Relaxed surfaces of BiTa3O9 (Pnma)

Miller indices refer to the conventional cell with roughly a = 6.6 Å, b = 7.7 Å, c = 12.5 Å. A slab's termination, or an adsorbate's site, needn't be the most stable one. Unless it was free, the lattice is the bulk crystal's, which may come from another functional.

A (101) slab (8 Bi, 72 O and 24 Ta atoms), relaxed in r2SCAN:
104
Lattice="7.6807 0 0 0 14.168 0 0 0 26.5709" pbc="T T F"
O 5.761 2.607 7.149
O 1.92 2.497 7.175
Bi 1.92 13.334 7.732
O 0.101 0.56 7.85
O 3.739 0.56 7.85
Ta 3.853 2.464 7.757
Ta 7.668 2.464 7.757
Bi 5.761 6.012 8.163
O 0.141 4.292 8.357
O 3.7 4.292 8.357
O 4.22 7.034 9.044
O 7.301 7.034 9.044
O 0.371 12.513 9.055
O 3.47 12.513 9.055
O 0.273 9.456 9.354
O 3.567 9.456 9.354
O 4.062 2.215 9.64
O 7.459 2.215 9.64
O 1.92 0.31 9.666
O 5.761 0.137 9.785
O 5.761 4.631 9.968
Ta 3.889 0.12 10.082
Ta 7.632 0.12 10.082
O 5.761 11.136 10.08
Ta 3.852 11.001 10.329
Ta 7.669 11.001 10.329
Ta 0.045 4.215 10.369
Ta 3.795 4.215 10.369
O 1.92 3.738 10.468
Ta 0.011 7.955 10.69
Ta 3.829 7.955 10.69
O 5.761 8.024 11.001
O 1.92 11.205 10.998
O 1.92 8.042 11.06
O 0.315 5.9 11.183
O 3.525 5.9 11.183
O 4.101 12.848 11.448
O 7.42 12.848 11.448
O 0.284 0.957 11.811
O 3.556 0.957 11.811
O 4.013 9.787 11.824
O 7.508 9.787 11.824
O 4.108 3.639 12.17
O 7.413 3.639 12.17
Bi 1.92 2.138 12.865
O 4.073 7.49 12.865
O 7.448 7.49 12.865
O 5.761 5.339 13.19
Bi 1.92 10.256 13.165
O 1.92 5.168 13.266
Ta 0.037 5.654 13.277
Ta 3.804 5.654 13.277
Ta 3.877 13.614 13.294
Ta 7.644 13.614 13.294
O 5.761 14.1 13.305
Bi 5.761 9.012 13.406
O 1.92 13.929 13.381
Bi 5.761 2.962 13.706
O 0.233 11.778 13.706
O 3.608 11.778 13.706
O 0.268 1.461 14.401
O 3.573 1.461 14.401
O 0.173 9.481 14.747
O 3.668 9.481 14.747
O 4.125 4.143 14.76
O 7.396 4.143 14.76
O 0.261 6.42 15.123
O 3.58 6.42 15.123
O 4.156 13.368 15.388
O 7.365 13.368 15.388
O 5.761 11.226 15.511
O 5.761 8.063 15.573
O 1.92 11.244 15.57
Ta 3.851 11.313 15.881
Ta 7.67 11.313 15.881
O 5.761 1.362 16.103
Ta 3.886 0.885 16.202
Ta 7.635 0.885 16.202
Ta 0.012 8.267 16.242
Ta 3.828 8.267 16.242
Ta 0.048 4.98 16.489
Ta 3.792 4.98 16.489
O 1.92 8.132 16.491
O 1.92 0.469 16.603
O 1.92 4.963 16.785
O 0.222 2.885 16.93
O 3.618 2.885 16.93
O 5.761 4.79 16.905
O 4.114 9.812 17.217
O 7.407 9.812 17.217
O 4.211 6.755 17.516
O 7.31 6.755 17.516
O 0.379 12.234 17.527
O 3.461 12.234 17.527
O 3.981 0.808 18.214
O 7.54 0.808 18.214
Bi 1.92 13.256 18.408
O 3.942 4.54 18.721
O 7.579 4.54 18.721
Ta 0.013 2.636 18.814
Ta 3.828 2.636 18.814
Bi 5.761 5.934 18.839
O 1.92 2.493 19.422
O 5.761 2.603 19.396
